Relaxed structures from a DFT study of the reaction Zr* + NbF5(g) → [1 Nb in Zr's place, with 1 F adsorbed]* + ZrF4(g) at a top Zr atom (originally bonded to 6 O) on bare monoclinic ZrO2(-111)

They can include metastable forms and reference structures, such as a clean host or a free molecule. Learned potentials proposed many of the starting structures, and made any amorphous part.

A slab (FNbO72Zr35), relaxed in r2SCAN+rVV10 with the first 36 atoms held:
109
Lattice="11.9703 0 0 -4.9808 11.1149 0 0 0 27.5" pbc="T T F"
O 8.003 3.232 6
O 2.352 6.937 6
O -3.298 10.642 6
O 10.682 0.442 6.446
O 5.031 4.147 6.446
O -0.619 7.852 6.446
O 4.436 0.532 6.537
O -1.214 4.237 6.537
O 5.106 7.942 6.537
O 8.232 0.659 6.926
Zr 9.528 2.347 6.899
O 2.582 4.364 6.926
Zr 3.877 6.052 6.899
O -3.069 8.069 6.926
Zr -1.773 9.757 6.899
O 1.8 2.027 7.142
O 8.12 5.732 7.142
O 2.47 9.437 7.142
Zr 3.832 2.599 7.155
Zr -1.819 6.304 7.155
Zr 4.501 10.009 7.155
Zr 6.307 0.128 7.431
Zr 0.589 0.353 7.428
Zr 0.657 3.833 7.431
Zr 6.909 4.058 7.428
Zr 6.976 7.538 7.431
Zr 1.258 7.763 7.428
O 5.876 2.143 7.948
O 0.226 5.848 7.948
O 6.546 9.553 7.948
O -0.562 2.257 8.149
O 5.758 5.962 8.149
O 0.108 9.667 8.149
O 8.593 3.098 8.498
O 2.943 6.803 8.498
O -2.708 10.508 8.498
O 3.766 2.965 9.144
O -1.877 6.675 9.124
O 4.445 10.362 9.142
O 6.694 0.214 9.516
O 1.048 3.893 9.504
O 7.358 7.628 9.506
O 0.256 0.309 9.728
O 6.562 4.006 9.737
O 0.91 7.722 9.736
Zr 5.535 2.078 10.05
Zr -0.087 5.773 10.054
Zr 6.2 9.468 10.053
O 4.243 0.479 10.184
O -1.389 4.174 10.192
O 4.915 7.881 10.218
Zr -0.287 2.283 10.252
Zr 6.048 5.999 10.291
Zr 0.396 9.703 10.294
Zr 8.624 3.607 10.507
Zr 2.95 7.285 10.542
Zr -2.677 11.02 10.508
O 9.742 1.715 10.576
O 4.109 5.423 10.618
O -1.561 9.151 10.618
Zr -2.852 7.54 10.738
Zr 8.448 0.123 10.764
Zr 2.79 3.864 10.785
O 1.749 1.902 11.131
O 8.113 5.59 11.06
O 2.46 9.288 11.085
O 7.309 1.985 11.301
O 1.657 5.677 11.257
O -4.002 9.396 11.298
O -1.122 6.66 11.615
O 4.546 2.93 11.671
O 5.256 10.374 11.674
O -0.316 2.77 12.309
O 6.126 6.563 12.294
O 0.446 10.278 12.297
O 8.997 3.629 12.639
O 3.259 7.32 12.712
O -2.4 11.083 12.652
O 8.125 0.051 12.865
O 2.439 3.768 12.908
O -3.163 7.461 12.862
Zr 1.483 1.82 13.338
Zr 7.718 2.064 13.379
Zr 7.784 5.546 13.364
Zr 2.114 9.229 13.366
Zr -3.601 9.487 13.374
O 0.822 7.589 13.469
Zr 4.548 3.307 13.646
O 6.596 3.868 13.565
O 0.022 5.153 13.57
Zr 2.086 5.778 13.563
Zr -1.137 7.009 13.593
O 0.252 0.21 13.709
Zr 5.194 10.723 13.659
Nb -1.132 3.608 13.798
Zr 5.175 7.251 13.903
O 6.463 8.973 13.901
Zr -0.485 10.963 13.916
O 5.797 1.547 13.957
O 4.14 5.302 14.129
O 9.595 1.695 14.236
O -1.732 9.087 14.24
O -2.284 5.372 14.346
O 4.007 9.17 14.337
O 3.29 1.743 14.358
O 0.18 2.775 14.776
O 6.73 6.377 14.791
O 1.01 10.034 14.798
F 1.882 6.037 15.471

A slab (FNbO72Zr35), relaxed in r2SCAN+rVV10 with the first 36 atoms held:
109
Lattice="11.9703 0 0 -4.9808 11.1149 0 0 0 27.5" pbc="T T F"
O 8.003 3.232 6
O 2.352 6.937 6
O -3.298 10.642 6
O 10.682 0.442 6.446
O 5.031 4.147 6.446
O -0.619 7.852 6.446
O 4.436 0.532 6.537
O -1.214 4.237 6.537
O 5.106 7.942 6.537
O 8.232 0.659 6.926
Zr 9.528 2.347 6.899
O 2.582 4.364 6.926
Zr 3.877 6.052 6.899
O -3.069 8.069 6.926
Zr -1.773 9.757 6.899
O 1.8 2.027 7.142
O 8.12 5.732 7.142
O 2.47 9.437 7.142
Zr 3.832 2.599 7.155
Zr -1.819 6.304 7.155
Zr 4.501 10.009 7.155
Zr 6.307 0.128 7.431
Zr 0.589 0.353 7.428
Zr 0.657 3.833 7.431
Zr 6.909 4.058 7.428
Zr 6.976 7.538 7.431
Zr 1.258 7.763 7.428
O 5.876 2.143 7.948
O 0.226 5.848 7.948
O 6.546 9.553 7.948
O -0.562 2.257 8.149
O 5.758 5.962 8.149
O 0.108 9.667 8.149
O 8.593 3.098 8.498
O 2.943 6.803 8.498
O -2.708 10.508 8.498
O 3.77 2.964 9.141
O -1.874 6.682 9.142
O 4.454 10.396 9.126
O 6.692 0.224 9.51
O 1.049 3.917 9.508
O 7.372 7.624 9.512
O 0.242 0.31 9.727
O 6.567 4.019 9.733
O 0.913 7.718 9.742
Zr 5.541 2.072 10.046
Zr -0.112 5.784 10.042
O -1.404 4.18 10.137
O 4.916 7.877 10.143
Zr 6.226 9.472 10.055
O 4.246 0.482 10.186
Zr -0.285 2.284 10.263
Zr 6.041 6.005 10.286
Zr 0.387 9.716 10.301
Zr 8.626 3.63 10.508
Zr 2.973 7.327 10.512
Zr -2.695 11.017 10.524
O 4.096 5.429 10.631
O -1.553 9.14 10.608
Zr 8.445 0.122 10.742
O 9.768 1.722 10.653
Zr 2.793 3.835 10.763
Zr -2.857 7.565 10.785
O 1.741 1.907 11.119
O 8.104 5.608 11.083
O 2.445 9.315 11.068
O 7.311 2.003 11.287
O 1.653 5.684 11.298
O -3.992 9.396 11.298
O 5.144 10.249 11.632
O 4.558 2.941 11.661
O -1.08 6.646 11.67
O -0.262 3.021 12.282
O 6.106 6.612 12.286
O 0.447 10.263 12.319
O 8.99 3.667 12.632
O 3.282 7.357 12.638
O -2.321 11.08 12.614
O 8.142 0.096 12.868
O 2.453 3.748 12.881
O -3.168 7.495 12.906
O 0.107 0.309 13.121
Zr 1.492 1.778 13.386
Zr 7.709 2.106 13.356
Zr 7.785 5.595 13.362
Zr 2.085 5.78 13.366
Zr 2.122 9.272 13.38
Zr -3.562 9.569 13.474
Zr 4.546 3.328 13.631
O 6.576 3.923 13.558
Zr -1.101 7.016 13.643
Zr 5.207 10.768 13.578
O 0.936 7.55 13.669
Nb -1.132 3.59 13.811
O 5.808 1.582 13.927
O 0.135 5.186 13.9
Zr 5.169 7.331 13.888
O 6.472 9.071 13.94
Zr -0.512 10.963 13.947
O 9.627 1.778 14.206
O 3.952 5.394 14.236
O -1.563 9.008 14.156
O 3.358 1.796 14.327
O -2.272 5.371 14.325
O 4.003 9.177 14.321
O 0.168 2.658 14.762
O 6.688 6.417 14.783
O 1.049 10.091 14.811
F -3.241 10.9 15.017

A slab (FNbO72Zr35), relaxed in r2SCAN+rVV10 with the first 36 atoms held:
109
Lattice="11.9703 0 0 -4.9808 11.1149 0 0 0 27.5" pbc="T T F"
O 8.003 3.232 6
O 2.352 6.937 6
O -3.298 10.642 6
O 10.682 0.442 6.446
O 5.031 4.147 6.446
O -0.619 7.852 6.446
O 4.436 0.532 6.537
O -1.214 4.237 6.537
O 5.106 7.942 6.537
O 8.232 0.659 6.926
Zr 9.528 2.347 6.899
O 2.582 4.364 6.926
Zr 3.877 6.052 6.899
O -3.069 8.069 6.926
Zr -1.773 9.757 6.899
O 1.8 2.027 7.142
O 8.12 5.732 7.142
O 2.47 9.437 7.142
Zr 3.832 2.599 7.155
Zr -1.819 6.304 7.155
Zr 4.501 10.009 7.155
Zr 6.307 0.128 7.431
Zr 0.589 0.353 7.428
Zr 0.657 3.833 7.431
Zr 6.909 4.058 7.428
Zr 6.976 7.538 7.431
Zr 1.258 7.763 7.428
O 5.876 2.143 7.948
O 0.226 5.848 7.948
O 6.546 9.553 7.948
O -0.562 2.257 8.149
O 5.758 5.962 8.149
O 0.108 9.667 8.149
O 8.593 3.098 8.498
O 2.943 6.803 8.498
O -2.708 10.508 8.498
O 3.766 2.934 9.143
O -1.863 6.686 9.131
O 4.43 10.377 9.15
O 6.707 0.212 9.526
O 1.045 3.905 9.506
O 7.359 7.632 9.508
O 0.25 0.315 9.728
O 6.549 3.993 9.749
O 0.932 7.735 9.75
Zr -0.107 5.774 10.042
Zr 5.564 2.051 10.061
Zr 6.185 9.495 10.07
O 4.245 0.477 10.194
O -1.398 4.188 10.172
O 4.914 7.871 10.19
Zr -0.305 2.294 10.274
Zr 6.041 6 10.275
Zr 0.408 9.721 10.297
Zr 8.604 3.609 10.501
Zr 2.971 7.316 10.524
Zr -2.682 11.019 10.511
O 9.736 1.73 10.574
O 4.08 5.411 10.59
O -1.546 9.147 10.619
Zr 2.802 3.829 10.745
Zr -2.852 7.547 10.736
Zr 8.504 0.115 10.851
O 8.099 5.62 11.023
O 1.706 1.896 11.137
O 2.466 9.322 11.151
O 7.302 1.956 11.343
O 1.629 5.664 11.288
O -3.985 9.393 11.29
O 4.529 2.907 11.673
O -1.078 6.657 11.657
O 5.239 10.33 11.67
O 6.064 6.484 12.292
O 0.453 10.283 12.315
O -0.389 2.81 12.351
O 8.93 3.692 12.56
O 3.248 7.269 12.619
O -2.378 11.067 12.647
O 2.428 3.75 12.86
O -3.174 7.451 12.852
O 8.281 0.147 13.066
Zr 1.403 1.824 13.344
Zr 7.768 5.552 13.325
Zr 7.678 2.164 13.45
Zr 2.022 5.757 13.363
Zr 2.114 9.25 13.405
Zr -3.587 9.474 13.359
O 6.507 3.903 13.548
O 0.254 0.151 13.641
Zr 4.48 3.292 13.646
Zr -1.128 7.012 13.63
O 0.898 7.583 13.641
Nb -1.242 3.588 13.907
O 0.088 5.244 13.888
Zr 5.117 7.155 13.915
O 6.472 8.854 13.864
Zr 5.251 10.519 13.882
Zr -0.505 10.982 13.913
O 5.743 1.58 13.961
O -1.721 9.073 14.241
O 3.897 5.332 14.276
O -2.302 5.408 14.309
O 3.961 8.948 14.347
O 3.243 1.755 14.353
O 9.377 2.415 14.606
O 0.186 2.751 14.766
O 6.685 6.308 14.786
O 1.004 10.072 14.81
F 5.273 11.094 15.709

A slab (FNbO72Zr35), relaxed in r2SCAN+rVV10 with the first 36 atoms held:
109
Lattice="11.9703 0 0 -4.9808 11.1149 0 0 0 27.5" pbc="T T F"
O 8.003 3.232 6
O 2.352 6.937 6
O -3.298 10.642 6
O 10.682 0.442 6.446
O 5.031 4.147 6.446
O -0.619 7.852 6.446
O 4.436 0.532 6.537
O -1.214 4.237 6.537
O 5.106 7.942 6.537
O 8.232 0.659 6.926
Zr 9.528 2.347 6.899
O 2.582 4.364 6.926
Zr 3.877 6.052 6.899
O -3.069 8.069 6.926
Zr -1.773 9.757 6.899
O 1.8 2.027 7.142
O 8.12 5.732 7.142
O 2.47 9.437 7.142
Zr 3.832 2.599 7.155
Zr -1.819 6.304 7.155
Zr 4.501 10.009 7.155
Zr 6.307 0.128 7.431
Zr 0.589 0.353 7.428
Zr 0.657 3.833 7.431
Zr 6.909 4.058 7.428
Zr 6.976 7.538 7.431
Zr 1.258 7.763 7.428
O 5.876 2.143 7.948
O 0.226 5.848 7.948
O 6.546 9.553 7.948
O -0.562 2.257 8.149
O 5.758 5.962 8.149
O 0.108 9.667 8.149
O 8.593 3.098 8.498
O 2.943 6.803 8.498
O -2.708 10.508 8.498
O 3.77 2.958 9.138
O -1.883 6.68 9.141
O 4.449 10.362 9.142
O 6.693 0.215 9.512
O 1.043 3.909 9.511
O 7.373 7.624 9.517
O 0.246 0.298 9.735
O 6.563 4.012 9.741
O 0.918 7.726 9.738
Zr 5.541 2.069 10.05
Zr -0.137 5.798 10.083
Zr 6.226 9.463 10.052
O 4.241 0.484 10.189
Zr -0.294 2.292 10.246
O -1.407 4.169 10.168
O 4.92 7.887 10.19
Zr 6.056 6.009 10.289
Zr 0.392 9.705 10.294
Zr 8.616 3.609 10.51
Zr 2.97 7.32 10.512
Zr -2.682 11.011 10.509
O 9.742 1.713 10.586
O 4.101 5.427 10.609
O -1.56 9.156 10.618
Zr 2.798 3.848 10.743
Zr 8.452 0.12 10.759
Zr -2.797 7.511 10.825
O 1.727 1.904 11.103
O 8.101 5.598 11.095
O 2.453 9.308 11.082
O 7.291 1.971 11.296
O 1.664 5.689 11.281
O -3.992 9.371 11.324
O 4.538 2.927 11.669
O -1.098 6.636 11.667
O 5.245 10.351 11.678
O -0.314 2.842 12.301
O 6.089 6.562 12.298
O 0.423 10.249 12.307
O 2.555 0.004 12.637
O 8.946 3.6 12.607
O 3.272 7.344 12.65
O 8.128 0.07 12.876
O 2.433 3.757 12.854
O -3.142 7.452 12.981
Zr 1.458 1.83 13.317
Zr 7.684 2.077 13.37
Zr 7.769 5.545 13.37
Zr 2.035 5.785 13.353
Zr 2.095 9.248 13.374
Zr -3.611 9.504 13.391
Zr 4.506 3.318 13.644
O 6.539 3.891 13.557
O 0.897 7.551 13.604
O 0.22 0.215 13.675
Zr 5.182 10.717 13.655
Nb -1.171 3.566 13.829
O 0.078 5.154 13.76
O 5.758 1.581 13.947
Zr -1.132 7.002 13.926
Zr 5.149 7.27 13.902
O 6.434 8.975 13.922
Zr -0.52 10.968 13.92
O 9.596 1.744 14.234
O 3.912 5.36 14.239
O -2.326 5.228 14.325
O -1.766 9.223 14.266
O 3.978 9.168 14.344
O 3.264 1.774 14.353
O 0.171 2.728 14.774
O 6.661 6.353 14.792
O 1.01 10.077 14.793
F -0.847 7.034 15.82
